Relaxed point defects in MgZn2Se3 (Cc)

Each is one defect in a periodic cell, named by the atoms that it adds and removes. Nearby atoms may have rearranged, and its site needn't be the most stable one. Unless it was free, the lattice is the bulk crystal's, which may come from another functional.

Ge in place of one Mg atom (GeMg15Se48Zn32, charge +2), relaxed in r2SCAN:
96
Lattice="4.6665 0 -13.2892 -14.1026 0 -0.0036 -7.0513 12.2391 -0.0018" pbc="T T T"
Se -3.507 11.284 -12.58
Se -7.148 1.013 -12.48
Se -10.577 3.018 -12.486
Se -0.027 5.004 -12.517
Se -7.079 5.059 -12.511
Se -10.659 11.154 -12.525
Se -0.009 1.009 -12.418
Se -3.621 3.141 -12.44
Se -10.531 7.099 -12.44
Se -3.481 7.158 -12.438
Se -14.153 9.239 -12.434
Se -7.102 9.29 -12.437
Zn -3.572 3.099 -9.962
Mg -0.033 5.048 -9.96
Mg -7.064 5.098 -9.957
Zn -10.584 7.119 -9.965
Zn -3.529 7.141 -9.962
Zn -14.112 9.19 -9.953
Zn -7.077 9.221 -9.958
Mg -10.618 11.172 -9.969
Zn -7.114 1.009 -9.88
Zn -0.055 1.012 -9.944
Zn -10.576 3.039 -9.877
Mg -3.539 11.219 -9.927
Se -4.768 1.078 -9.235
Se 2.283 1.074 -9.187
Se -8.263 7.215 -9.207
Se -1.205 7.194 -9.21
Se -8.268 3 -9.105
Se -1.261 2.971 -9.099
Se -11.701 5.075 -9.132
Se -4.655 5.126 -9.111
Se -11.807 9.075 -9.118
Se -4.752 9.119 -9.131
Se -15.235 11.208 -9.11
Se -8.205 11.229 -9.1
Mg -4.71 1.045 -6.66
Mg -15.295 7.167 -6.664
Mg -8.245 7.168 -6.658
Mg -11.767 1.041 -6.635
Zn -8.229 3.035 -6.621
Zn -1.199 3.038 -6.627
Zn -11.746 5.089 -6.638
Zn -4.71 5.111 -6.642
Zn -11.769 9.142 -6.646
Zn -4.712 9.158 -6.641
Zn -15.27 11.221 -6.631
Zn -8.239 11.219 -6.633
Se -9.425 5.035 -5.881
Se -2.384 5.043 -5.88
Se -12.946 11.155 -5.888
Se -5.916 11.165 -5.85
Se -9.343 1.008 -5.807
Se -2.283 1.008 -5.751
Se -12.985 3.117 -5.758
Se -5.914 3.135 -5.805
Se -12.875 7.114 -5.813
Se -5.826 7.137 -5.807
Se -16.498 9.259 -5.809
Se -9.455 9.253 -5.799
Zn -9.368 1.008 -3.36
Zn -5.861 7.121 -3.354
Zn -12.919 7.151 -3.36
Zn -16.443 9.199 -3.356
Zn -9.429 9.18 -3.351
Zn -2.457 1.009 -3.31
Zn -5.914 3.092 -3.347
Zn -12.87 3.177 -3.309
Mg -9.395 5.09 -3.342
Mg -2.377 5.098 -3.347
Mg -5.859 11.132 -3.316
Mg -12.958 11.185 -3.348
Se -7.066 1.082 -2.557
Se -10.609 7.194 -2.555
Se -3.55 7.218 -2.556
Se -10.587 2.977 -2.489
Se -3.582 3 -2.486
Se -14.058 5.127 -2.486
Se -6.987 5.116 -2.473
Se -14.142 9.095 -2.481
Se -7.108 9.084 -2.492
Se -17.556 11.234 -2.502
Se -10.533 11.207 -2.479
Se -0.032 1.094 -2.421
Zn -3.607 2.98 -0.055
Zn -10.57 3.107 -0.059
Zn -14.013 5.161 -0.058
Zn -6.966 9.087 -0.063
Zn -17.616 11.141 -0.076
Zn -10.65 11.274 -0.055
Mg -7.091 1.048 -0.018
Ge -14.095 1.056 -0.017
Zn -7.039 5.106 -0.017
Mg -17.616 7.14 -0.02
Mg -10.565 7.2 -0.017
Zn -14.103 9.15 -0.021

Ge in place of one Mg atom (GeMg15Se48Zn32, charge +1, atomic moments summing to 0.7 μB), relaxed in r2SCAN:
96
Lattice="4.6665 0 -13.2892 -14.1026 0 -0.0036 -7.0513 12.2391 -0.0018" pbc="T T T"
Ge -9.429 1.054 -13.28
Zn -2.373 5.107 -13.289
Se -10.657 3.161 -12.456
Se -7.096 5.034 -12.52
Se -0.041 5.029 -12.515
Se -3.574 11.141 -12.542
Se -10.632 11.151 -12.521
Se -6.988 1.009 -12.444
Se 0.027 1.007 -12.429
Se -3.593 3.138 -12.433
Se -10.539 7.122 -12.433
Se -3.492 7.135 -12.43
Se -14.167 9.254 -12.438
Se -7.109 9.264 -12.433
Zn -0.029 1.008 -9.956
Zn -3.549 3.092 -9.958
Mg -7.07 5.08 -9.967
Mg -0.03 5.064 -9.963
Zn -10.588 7.127 -9.962
Zn -3.536 7.135 -9.958
Zn -14.117 9.202 -9.961
Zn -7.073 9.209 -9.959
Mg -10.607 11.181 -9.969
Zn -7.078 1.012 -9.926
Zn -10.591 3.081 -9.941
Mg -3.547 11.197 -9.946
Se -4.745 1.081 -9.207
Se 2.308 1.085 -9.206
Se -8.264 7.205 -9.201
Se -1.211 7.203 -9.2
Se -8.28 2.984 -9.12
Se -1.236 2.973 -9.105
Se -11.709 5.097 -9.118
Se -4.655 5.112 -9.11
Se -11.807 9.09 -9.115
Se -4.755 9.107 -9.117
Se -15.234 11.224 -9.117
Se -8.189 11.226 -9.106
Mg -11.767 1.047 -6.652
Mg -15.297 7.169 -6.654
Mg -8.245 7.166 -6.652
Mg -4.716 1.047 -6.647
Zn -8.235 3.029 -6.64
Zn -1.192 3.032 -6.635
Zn -11.754 5.104 -6.64
Zn -4.707 5.112 -6.642
Zn -11.767 9.145 -6.643
Zn -4.713 9.152 -6.639
Zn -15.279 11.227 -6.64
Zn -8.234 11.226 -6.639
Se -9.429 5.03 -5.883
Se -2.38 5.035 -5.879
Se -12.952 11.153 -5.883
Se -5.909 11.162 -5.87
Se -9.351 1.011 -5.798
Se -2.293 1.01 -5.766
Se -12.978 3.13 -5.781
Se -5.919 3.14 -5.798
Se -12.879 7.123 -5.796
Se -5.829 7.135 -5.793
Se -16.499 9.264 -5.8
Se -9.45 9.26 -5.798
Zn -9.384 1.013 -3.338
Zn -2.403 1.012 -3.314
Zn -12.903 3.14 -3.323
Zn -5.898 3.092 -3.334
Mg -9.401 5.082 -3.339
Mg -2.373 5.088 -3.34
Zn -12.92 7.141 -3.336
Zn -5.869 7.126 -3.333
Zn -16.45 9.206 -3.337
Zn -9.417 9.198 -3.341
Mg -12.951 11.186 -3.338
Mg -5.868 11.156 -3.331
Se -7.069 1.084 -2.553
Se -10.601 7.201 -2.554
Se -3.55 7.215 -2.551
Se -0.024 1.091 -2.525
Se -10.607 2.978 -2.485
Se -3.572 2.989 -2.482
Se -14.055 5.116 -2.482
Se -6.991 5.112 -2.463
Se -14.142 9.094 -2.469
Se -7.1 9.093 -2.485
Se -17.565 11.234 -2.486
Se -10.525 11.22 -2.477
Mg -7.062 1.045 -0.009
Zn -3.581 3.018 -0.036
Zn -10.549 3.076 -0.04
Zn -14.058 5.147 -0.039
Mg -17.622 7.16 -0.013
Mg -10.574 7.173 -0.01
Zn -14.095 9.148 -0.002
Zn -7.012 9.101 -0.04
Zn -17.603 11.172 -0.044
Zn -10.613 11.234 -0.033

Ge in place of one Mg atom (GeMg7Se24Zn16, charge +2), loosely relaxed in HSE06:
48
Lattice="-5.8589 6.1195 6.6437 -5.8589 -6.1195 6.6437 8.2437 6.1195 6.6473" pbc="T T T"
Mg -1.134 -1.008 3.362
Zn -1.132 3.028 3.394
Se -2.361 1.069 4.122
Se 1.166 2.997 4.202
Ge -5.851 -5.074 6.639
Zn -2.333 -3.011 6.575
Zn -5.781 -0.957 6.596
Zn -5.78 2.973 6.586
Zn -2.338 5.023 6.561
Zn 4.663 5.136 6.636
Mg -2.256 1.042 6.675
Zn 1.197 3.058 6.683
Se -3.507 -1.064 7.428
Se -0.043 5.06 7.4
Se 7.141 5.16 7.37
Se -3.524 3.114 7.499
Se 3.542 3.126 7.528
Se 0.155 1.007 7.569
Zn -6.98 1.003 9.94
Mg 0 5.083 9.935
Mg -3.496 -1.041 9.973
Zn -0.047 1.005 10.016
Zn -3.501 3.08 9.975
Zn 3.604 3.172 9.989
Zn -3.556 7.126 10.04
Zn 3.557 7.137 9.986
Se -4.678 1.078 10.732
Se -1.211 7.192 10.695
Se -8.12 -1.028 10.755
Se -1.089 -1.033 10.843
Se -8.199 2.986 10.769
Se -1.177 3.001 10.822
Se -4.61 5.09 10.847
Se 2.408 5.118 10.811
Se 2.315 9.096 10.801
Se 2.379 1.09 10.9
Mg -1.158 7.157 13.241
Mg -4.679 1.043 13.27
Zn -1.2 2.996 13.26
Zn -4.647 5.074 13.322
Se -9.447 1.013 14.068
Se 1.27 3.009 14.092
Se -5.907 3.109 14.13
Se -2.3 5.029 14.089
Se 1.258 7.132 14.118
Se -2.268 1.011 14.166
Zn -5.867 3.069 16.591
Mg -2.286 5.012 16.623

Ge in place of one Mg atom (GeMg7Se24Zn16), loosely relaxed in HSE06:
48
Lattice="-5.8589 6.1195 6.6437 -5.8589 -6.1195 6.6437 8.2437 6.1195 6.6473" pbc="T T T"
Mg -1.175 -1.052 3.328
Se -2.366 1.073 4.085
Se 1.153 2.974 4.158
Ge -5.791 -5.066 6.642
Zn -5.858 -1.033 6.646
Mg -2.374 1.032 6.623
Zn -5.855 3.044 6.638
Zn 1.203 2.998 6.632
Zn 4.677 5.098 6.623
Zn -2.266 5.074 6.664
Se -3.529 -1.101 7.417
Se 0.055 5.007 7.428
Se 6.986 5.005 7.435
Se 0.031 1.01 7.463
Se -3.537 3.132 7.493
Se 3.516 3.114 7.487
Zn -0.013 1.015 9.927
Zn -7.04 -3.029 9.985
Mg -3.512 -1.053 9.957
Zn -7.014 1.014 9.977
Zn -3.512 3.095 9.964
Zn 3.553 3.094 9.958
Mg 0.031 5.078 9.967
Zn -3.444 7.13 10.009
Zn 3.548 7.131 9.966
Se 2.331 1.072 10.644
Se -4.685 1.077 10.742
Se -8.142 -1.004 10.844
Se -1.104 -1.012 10.806
Se -8.234 2.982 10.829
Se -1.188 2.992 10.799
Se -4.622 5.117 10.813
Se 2.437 5.101 10.827
Se -1.119 7.203 10.789
Se 2.357 9.116 10.817
Mg -4.672 1.035 13.283
Zn -8.139 3.04 13.297
Zn -1.197 3.035 13.266
Zn -4.661 5.124 13.284
Mg -1.095 7.16 13.321
Se -2.268 1.007 14.142
Se -5.826 3.143 14.142
Se -2.339 5.055 14.055
Se -9.114 0.998 14.211
Se 1.091 3.174 14.165
Se 1.316 7.131 14.157
Zn -5.825 3.093 16.614
Mg -2.293 5.067 16.594

B in place of one Zn atom (BMg8Se24Zn15, charge -1), relaxed in r2SCAN:
48
Lattice="-5.8589 6.1195 6.6437 -5.8589 -6.1195 6.6437 8.2437 6.1195 6.6473" pbc="T T T"
Mg -1.175 -1.076 3.179
Se -2.332 1.044 4.054
Se 1.133 3.035 4.209
Zn -5.251 2.184 6.245
B -5.242 0.104 6.304
Zn -2.484 -3.072 6.58
Mg -2.391 1.079 6.604
Zn 1.182 3.073 6.687
Zn 4.798 5.075 6.674
Zn -2.295 5.171 6.709
Se -3.731 -0.993 7.325
Se 0.043 1.044 7.502
Se 0.036 5.096 7.54
Se 3.487 3.149 7.591
Se -3.427 3.198 7.587
Zn -7.051 -3.061 9.887
Mg -3.579 -0.996 9.926
Zn -6.991 0.933 9.932
Zn 3.593 7.173 9.865
Zn 0.017 1.049 9.973
Zn -3.466 3.151 10.037
Zn -3.527 7.183 9.982
Zn 3.526 3.137 10.099
Mg 0.082 5.139 10.123
Se 2.34 9.14 10.67
Se -1.152 -0.973 10.798
Se -4.696 1.137 10.768
Se 2.335 1.11 10.789
Se -8.221 2.95 10.773
Se -4.645 5.152 10.836
Se -1.191 7.263 10.773
Se -8.129 -1.036 10.889
Se -1.154 3.028 10.877
Se 2.53 5.271 11.075
Mg -4.705 1.107 13.321
Zn -4.701 5.135 13.312
Mg -1.132 7.172 13.325
Mg 2.221 0.922 13.372
Zn -1.061 3.024 13.388
Se 1.236 10.9 13.968
Se -2.265 0.986 14.078
Se 1.209 3.099 14.139
Se -6.008 3.19 14.122
Se -2.372 5.04 14.064
Se 1.242 6.669 14.148
Se -9.381 1.036 14.153
Zn -5.875 3.148 16.595
Mg -2.288 5.141 16.614

B in place of one Zn atom (BMg8Se24Zn15, atomic moments summing to 0.5 μB), relaxed in r2SCAN:
48
Lattice="-5.8589 6.1195 6.6437 -5.8589 -6.1195 6.6437 8.2437 6.1195 6.6473" pbc="T T T"
Mg -1.16 -1.07 3.288
Se -2.333 1.059 4.071
Se 1.139 2.992 4.19
B -5.295 -0.214 6.298
Mg -2.377 1.086 6.602
Zn -5.824 3.02 6.606
Zn 4.68 5.079 6.646
Zn 1.195 3.019 6.668
Zn -2.29 5.127 6.68
Se -3.701 -1.029 7.283
Se 7.022 4.983 7.39
Se 0.043 1.012 7.508
Se -3.531 3.172 7.513
Se 0.04 5.038 7.505
Se 3.526 3.092 7.557
Zn -7.035 -3.07 9.871
Mg -3.571 -1.045 9.914
Zn -6.944 0.89 9.924
Zn 0.003 1.027 9.978
Zn -3.47 3.126 9.983
Zn -3.489 7.163 9.982
Zn 3.589 7.178 9.965
Zn 3.558 3.076 10.053
Mg 0.062 5.08 10.084
Se -4.665 1.103 10.748
Se -8.189 2.906 10.747
Se -8.114 -1.044 10.846
Se -1.147 -1.008 10.798
Se 2.332 1.091 10.773
Se -4.611 5.129 10.825
Se -1.155 7.225 10.76
Se 2.348 9.136 10.786
Se -1.177 2.991 10.873
Se 2.53 5.203 11.059
Zn -8.271 2.984 13.212
Mg -4.71 1.072 13.309
Mg 2.292 1.072 13.341
Zn -4.67 5.122 13.297
Mg -1.078 7.104 13.301
Zn -1.077 2.99 13.383
Se 1.499 6.947 13.993
Se -9.346 1.003 14.149
Se -5.966 3.176 14.127
Se 1.199 3.197 14.125
Se -2.341 5.022 14.073
Se -2.292 0.987 14.153
Zn -5.843 3.116 16.604
Mg -2.289 5.115 16.618

B in place of one Zn atom (BMg16Se48Zn31, charge +1), relaxed in r2SCAN:
96
Lattice="4.6665 0 -13.2892 -14.1026 0 -0.0036 -7.0513 12.2391 -0.0018" pbc="T T T"
Mg -2.393 1.041 -13.283
Zn -2.404 5.112 -13.289
Se -10.484 3.397 -12.563
Se -7.401 5.028 -12.623
Se -10.376 6.863 -12.569
Se -0.062 5.04 -12.507
Se -10.596 11.069 -12.53
Se -3.554 11.196 -12.518
Se -7.014 0.98 -12.432
Se 0.076 1.066 -12.449
Se -3.665 3.156 -12.445
Se -3.545 7.126 -12.433
Se -14.144 9.207 -12.447
Se -7.099 9.27 -12.433
Zn -7.041 0.992 -9.962
Zn 0.007 1.049 -9.972
Zn -3.559 3.09 -9.969
Zn -10.533 3.161 -10.003
Mg -7.108 5.071 -9.998
Mg -0.045 5.073 -9.954
Zn -10.537 7.058 -10.005
Zn -3.549 7.13 -9.96
Zn -14.117 9.195 -9.97
Zn -7.049 9.233 -9.961
Mg -10.586 11.156 -9.975
Mg -3.544 11.21 -9.964
Se -4.716 1.062 -9.213
Se 2.354 1.158 -9.246
Se -8.24 7.213 -9.218
Se -1.222 7.205 -9.184
Se -11.779 9.027 -9.164
Se -8.252 2.972 -9.126
Se -1.242 2.983 -9.1
Se -11.715 5.105 -9.115
Se -4.685 5.107 -9.122
Se -4.743 9.109 -9.113
Se -15.224 11.217 -9.118
Se -8.163 11.254 -9.128
Mg -4.709 1.029 -6.661
Mg -11.77 1.097 -6.666
Mg -8.223 7.166 -6.656
Zn -11.754 9.101 -6.666
Zn -8.22 11.223 -6.659
Zn -8.217 3.026 -6.642
Zn -1.197 3.033 -6.626
Zn -11.753 5.102 -6.629
Zn -4.705 5.106 -6.632
Mg -15.3 7.165 -6.637
Zn -4.709 9.162 -6.64
Zn -15.275 11.227 -6.65
Se -9.418 5.033 -5.901
Se -12.941 11.12 -5.907
Se -5.891 11.185 -5.895
Se -9.349 1.017 -5.805
Se -2.294 1.002 -5.792
Se -5.906 3.125 -5.793
Se -2.372 5.037 -5.829
Se -5.813 7.14 -5.785
Se -9.439 9.249 -5.808
Se -16.496 9.266 -5.797
Se -12.996 3.173 -5.724
Se -12.888 7.095 -5.737
Mg -9.38 5.069 -3.358
Mg -12.927 11.194 -3.358
Zn -9.388 1.007 -3.342
Zn -2.355 0.997 -3.333
Zn -5.884 3.085 -3.323
Mg -2.357 5.078 -3.271
Zn -12.907 7.133 -3.256
Zn -5.873 7.135 -3.319
Zn -16.469 9.217 -3.339
Zn -9.396 9.216 -3.342
Mg -5.876 11.189 -3.345
Zn -12.94 3.084 -3.245
Se -10.579 7.186 -2.558
Se -3.539 7.211 -2.552
Se -7.068 1.077 -2.548
Se -0.031 1.078 -2.55
Se -10.613 2.996 -2.49
Se -3.556 2.975 -2.487
Se -6.98 5.107 -2.462
Se -14.144 9.092 -2.494
Se -7.088 9.104 -2.472
Se -17.565 11.234 -2.471
Se -10.52 11.22 -2.468
Se -14.059 5.104 -2.139
Zn -14.037 9.089 -0.052
Mg -14.08 1.089 -0.02
Zn -10.647 3 -0.046
Zn -3.506 3.101 -0.046
B -14.075 5.096 -0.005
Mg -17.589 7.116 -0.024
Mg -10.632 7.164 -0.026
Zn -7.054 9.15 -0.001
Zn -17.601 11.184 -0.007
Zn -10.555 11.247 -0.004

B in place of one Zn atom (BMg8Se24Zn15, charge +1), relaxed in HSE06:
48
Lattice="-5.8589 6.1195 6.6437 -5.8589 -6.1195 6.6437 8.2437 6.1195 6.6473" pbc="T T T"
Mg -1.147 -1.063 3.274
Se -2.297 1.106 4.014
Se 1.176 2.995 4.195
B -5.826 -1.023 6.63
Mg -2.384 1.045 6.563
Zn -5.81 2.974 6.609
Zn 4.696 5.097 6.65
Zn 1.191 3.022 6.687
Zn -2.272 5.109 6.68
Se -3.824 -1.08 7.284
Se 7.058 4.989 7.377
Se 0.009 1 7.49
Se -3.518 3.127 7.492
Se 0.061 5.061 7.494
Se 3.524 3.12 7.571
Zn -6.956 -2.957 9.938
Mg -3.553 -1.041 9.915
Zn -6.961 0.937 9.941
Zn -0.002 0.999 9.961
Zn -3.492 3.101 9.972
Zn -3.488 7.131 9.987
Zn 3.583 7.156 10.032
Zn 3.543 3.066 10.059
Mg 0.039 5.085 10.056
Se -8.136 -1.014 10.835
Se -1.149 -1.01 10.807
Se -4.67 1.085 10.754
Se 2.327 1.064 10.755
Se -8.204 2.95 10.754
Se -1.174 2.987 10.835
Se -4.617 5.109 10.821
Se -1.164 7.208 10.78
Se 2.32 9.103 10.804
Se 2.449 5.109 11.153
Zn -8.27 2.997 13.223
Mg -4.651 1.086 13.314
Mg 2.384 1.052 13.284
Zn -1.116 3.098 13.288
Zn -4.69 5.109 13.291
Mg -1.106 7.14 13.314
Se 1.358 3.399 14.02
Se 1.445 6.848 14.024
Se -5.959 3.159 14.129
Se -2.346 5.053 14.086
Se -9.323 0.995 14.153
Se -2.212 1.039 14.189
Zn -5.877 3.099 16.604
Mg -2.312 5.074 16.628

B in place of one Zn atom (BMg8Se24Zn15, atomic moments summing to 0.5 μB), relaxed in HSE06:
48
Lattice="-5.8589 6.1195 6.6437 -5.8589 -6.1195 6.6437 8.2437 6.1195 6.6473" pbc="T T T"
Mg -1.154 -1.062 3.28
Se -2.335 1.046 4.086
Se 1.136 3.001 4.189
B -5.294 -0.211 6.294
Mg -2.389 1.073 6.607
Zn -5.818 3.013 6.605
Zn 4.679 5.085 6.644
Zn 1.208 3.024 6.67
Zn -2.288 5.13 6.677
Se -3.719 -1.031 7.295
Se 7.026 4.98 7.385
Se 0.029 1.021 7.499
Se -3.52 3.164 7.513
Se 0.04 5.036 7.518
Se 3.543 3.086 7.56
Zn -7.035 -3.084 9.857
Mg -3.57 -1.042 9.919
Zn -6.95 0.894 9.92
Zn 0.008 1.032 9.974
Zn -3.47 3.124 9.986
Zn -3.496 7.162 9.984
Zn 3.585 7.178 9.966
Zn 3.558 3.07 10.06
Mg 0.063 5.084 10.091
Se -8.182 2.924 10.737
Se -8.111 -1.054 10.835
Se -1.149 -1.001 10.795
Se -4.668 1.097 10.752
Se 2.334 1.079 10.792
Se -4.62 5.126 10.828
Se -1.156 7.219 10.766
Se 2.345 9.147 10.781
Se -1.17 2.998 10.872
Se 2.524 5.201 11.064
Zn -8.274 2.993 13.206
Mg -4.717 1.065 13.308
Zn -4.672 5.126 13.302
Mg -1.074 7.096 13.301
Mg 2.285 1.078 13.353
Zn -1.064 2.987 13.383
Se 1.497 6.932 13.99
Se -9.355 1.009 14.148
Se -2.307 0.99 14.15
Se -5.962 3.17 14.12
Se 1.221 3.222 14.104
Se -2.335 5.02 14.074
Zn -5.848 3.116 16.602
Mg -2.284 5.119 16.615

B in place of one Zn atom (BMg8Se24Zn15, charge -1), relaxed in HSE06:
48
Lattice="-5.8589 6.1195 6.6437 -5.8589 -6.1195 6.6437 8.2437 6.1195 6.6473" pbc="T T T"
Mg -1.176 -1.063 3.164
Se -2.34 1.039 4.066
Se 1.13 3.039 4.205
Zn -5.251 2.177 6.24
B -5.237 0.086 6.3
Zn -2.482 -3.074 6.575
Mg -2.404 1.07 6.609
Zn 1.19 3.069 6.687
Zn 4.805 5.08 6.681
Zn -2.288 5.17 6.709
Se -3.739 -0.996 7.333
Se 0.031 1.043 7.501
Se 3.5 3.144 7.589
Se -3.431 3.195 7.582
Se 0.044 5.093 7.55
Zn -7.054 -3.067 9.873
Mg -3.582 -0.992 9.931
Zn -6.99 0.93 9.921
Zn 3.584 7.172 9.868
Zn 0.014 1.049 9.977
Zn -3.467 3.153 10.036
Zn -3.525 7.182 9.984
Zn 3.527 3.133 10.099
Mg 0.083 5.14 10.129
Se 2.339 9.153 10.671
Se -1.16 -0.975 10.802
Se -4.697 1.136 10.772
Se 2.334 1.106 10.807
Se -8.211 2.96 10.762
Se -4.658 5.152 10.829
Se -1.186 7.254 10.782
Se -8.129 -1.04 10.883
Se -1.15 3.034 10.88
Se 2.521 5.269 11.083
Mg -4.713 1.104 13.321
Zn -4.7 5.137 13.307
Mg -1.125 7.166 13.328
Mg 2.207 0.932 13.387
Zn -1.05 3.026 13.393
Se 1.251 10.901 13.961
Se -9.392 1.034 14.15
Se -2.279 0.989 14.076
Se 1.232 3.131 14.12
Se -6.005 3.188 14.118
Se -2.366 5.044 14.068
Se 1.253 6.666 14.133
Zn -5.88 3.144 16.598
Mg -2.284 5.149 16.615

Si in place of one Mg atom (Mg7Se24SiZn16), relaxed in r2SCAN:
48
Lattice="-5.8589 6.1195 6.6437 -5.8589 -6.1195 6.6437 8.2437 6.1195 6.6473" pbc="T T T"
Mg -1.153 -0.955 3.32
Se -2.362 1.136 4.112
Se 1.135 2.998 4.191
Zn -2.374 -3.031 6.604
Zn -2.275 5.089 6.63
Zn 4.672 5.166 6.632
Mg -2.322 1.063 6.658
Zn 1.207 3.046 6.655
Se -3.548 -1.055 7.413
Se 0.03 5.055 7.432
Se 7.084 5.126 7.378
Se 0.101 1.028 7.543
Se -3.532 3.146 7.539
Se 3.531 3.157 7.524
Zn -7.023 -3.007 9.845
Mg -3.523 -1.042 9.957
Zn -7.011 1.033 9.955
Zn -0.028 1.041 10.012
Zn -3.49 3.102 10.007
Zn 3.57 3.154 10.009
Mg 0.026 5.078 9.978
Zn -3.552 7.148 10.001
Zn 3.558 7.127 9.992
Se -4.691 1.099 10.747
Se -1.209 7.204 10.725
Se -8.085 -0.995 10.797
Se -1.106 -1.009 10.825
Se 2.333 1.135 10.8
Se -8.207 3.033 10.785
Se 2.297 9.086 10.808
Se -1.187 3.009 10.865
Se -4.624 5.118 10.85
Se 2.426 5.131 10.867
Si -10.974 -0.201 12.711
Mg -4.662 1.078 13.292
Zn -4.658 5.109 13.329
Mg -1.162 7.165 13.286
Zn 2.376 9.118 13.298
Zn -1.034 3.054 13.365
Zn 2.32 5.026 13.357
Se -9.354 1.018 14.115
Se 1.261 2.994 14.09
Se -5.919 3.145 14.138
Se -2.328 5.034 14.094
Se 1.253 7.124 14.143
Se -2.257 1.048 14.167
Zn -5.866 3.079 16.604
Mg -2.292 5.064 16.642

Si in place of one Mg atom (Mg7Se24SiZn16, charge -2), relaxed in r2SCAN:
48
Lattice="-5.8589 6.1195 6.6437 -5.8589 -6.1195 6.6437 8.2437 6.1195 6.6473" pbc="T T T"
Mg -1.166 -1.045 3.282
Se -2.36 1.075 4.068
Se 1.166 2.972 4.181
Zn -3.511 5.147 6.172
Si -5.254 -5.475 6.402
Mg -2.368 1.034 6.607
Zn 4.735 5.168 6.641
Zn -5.883 2.991 6.669
Zn 1.239 3.09 6.686
Se -3.542 -1.101 7.419
Se 0.012 4.976 7.407
Se 7.062 5.04 7.377
Se 0.037 1.04 7.45
Se -3.57 3.069 7.525
Se 3.58 3.163 7.504
Se -2.782 7.031 7.746
Zn -6.996 -3.063 9.822
Zn -0.072 1.084 9.911
Mg 0.038 5.098 9.895
Mg -3.529 -1.044 9.97
Zn -6.989 1.017 10.004
Zn -3.513 3.127 9.988
Zn 3.541 3.121 9.971
Zn 3.548 7.131 9.957
Zn -3.396 7.182 10.046
Se 2.261 1.134 10.565
Se -8.024 -1.057 10.73
Se -1.101 -0.981 10.807
Se -4.667 1.107 10.792
Se -1.215 3.046 10.843
Se 2.441 5.124 10.847
Se -4.616 5.152 10.833
Se 2.35 9.095 10.83
Se -8.231 2.985 10.854
Se -1.062 7.218 10.886
Zn 2.332 4.989 13.33
Zn -4.642 5.158 13.313
Mg -4.725 0.977 13.357
Zn -8.172 3.016 13.37
Zn -1.168 3.116 13.352
Mg -1.094 7.154 13.403
Se -2.279 1.039 14.139
Se 1.114 3.047 14.065
Se -5.801 3.188 14.16
Se -2.363 5.084 14.155
Se 1.311 7.08 14.193
Zn -5.822 3.1 16.626
Mg -2.276 5.129 16.761

Si in place of one Mg atom (Mg7Se24SiZn16, charge -1, atomic moments summing to 0.4 μB), relaxed in r2SCAN:
48
Lattice="-5.8589 6.1195 6.6437 -5.8589 -6.1195 6.6437 8.2437 6.1195 6.6473" pbc="T T T"
Mg -1.17 -1.016 3.322
Se -2.368 1.108 4.075
Se 1.161 2.975 4.174
Mg -2.377 1.063 6.611
Zn 1.186 3.013 6.642
Zn -2.302 5.104 6.616
Zn 4.661 5.114 6.622
Zn -5.899 -1.139 6.688
Se -3.526 -1.075 7.402
Se 0.039 5.023 7.425
Se 6.963 4.953 7.43
Se 0.038 1 7.456
Se -3.538 3.15 7.515
Se 3.504 3.125 7.48
Zn -6.999 -3.04 9.823
Mg -3.519 -1.053 9.944
Zn -0.078 1.062 9.917
Zn -6.995 1.013 9.952
Zn -3.503 3.121 9.98
Zn 3.556 3.141 9.953
Mg 0.041 5.069 9.968
Zn -3.443 7.145 10.015
Zn 3.551 7.119 9.952
Se 2.255 1.177 10.561
Se -4.672 1.098 10.744
Se -8.047 -1.029 10.793
Se -1.107 -1.002 10.801
Se -8.225 2.985 10.814
Se 2.446 5.122 10.842
Se -1.128 7.196 10.805
Se 2.314 9.064 10.802
Se -1.212 3.02 10.851
Se -4.611 5.136 10.851
Si -11.162 0.136 12.802
Mg -4.67 1.051 13.291
Zn -8.163 3.063 13.289
Zn -4.587 5.114 13.338
Zn 2.382 9.142 13.27
Zn -1.05 3.055 13.366
Mg -1.113 7.134 13.358
Se -2.263 1.021 14.136
Se 1.258 2.959 14.066
Se -5.845 3.157 14.143
Se 1.313 7.082 14.149
Se -9.113 1.026 14.219
Se -2.293 5.024 14.185
Zn -5.849 3.083 16.609
Mg -2.303 5.109 16.829
